Relaxed structures: P63/mmc NbSe2(0001) on Im-3m W(110)

6 cells of NbSe2(0001) on 9 of W(110), with [11-20] along [3-3-1]; the film is strained by +3.8% and −2.1% in the plane and −0.3% along its normal. The learned potential PET-MAD placed the film on the substrate, for up to three pairs of terminations. DFT then relaxed up to 6 Å on each side of the interface, with the rest of the substrate held and the rest of the film rigid, and the same atoms of each slab alone.

The strained slab of P63/mmc NbSe2(0001) alone (12 Nb and 24 Se atoms), relaxed in r2SCAN+rVV10:
36
Lattice="-6.3832 2.5792 0 -5.4713 -7.7376 0 0 0 23.04" pbc="T T F"
Se -7.557 -6.134 6.633
Se -7.858 -2.701 6.595
Se -1.781 -1.857 6.622
Se -10.725 -4.857 6.667
Se -4.655 -3.996 6.667
Se -4.959 -0.564 6.689
Nb -5.581 -5.84 8.308
Nb -8.685 -4.487 8.307
Nb -5.91 -2.418 8.308
Nb -9.003 -1.144 8.306
Nb -2.876 -0.243 8.307
Nb -6.207 1.067 8.308
Se -10.725 -4.854 9.934
Se -4.655 -3.994 9.933
Se -4.961 -0.561 9.913
Se -7.56 -6.133 9.966
Se -7.859 -2.7 10.002
Se -1.785 -1.858 9.976
Se -6.646 -4.355 12.987
Se -9.837 -3.066 12.987
Se -3.758 -2.206 12.987
Se -6.949 -0.916 12.987
Se -0.87 -0.057 12.987
Se -4.062 1.233 12.987
Nb -5.463 -5.953 14.623
Nb -8.655 -4.663 14.623
Nb -5.767 -2.514 14.623
Nb -8.959 -1.224 14.623
Nb -2.879 -0.364 14.623
Nb -6.071 0.925 14.623
Se -6.641 -4.356 16.278
Se -9.833 -3.067 16.278
Se -3.754 -2.207 16.278
Se -6.946 -0.917 16.278
Se -0.866 -0.058 16.278
Se -4.058 1.232 16.278
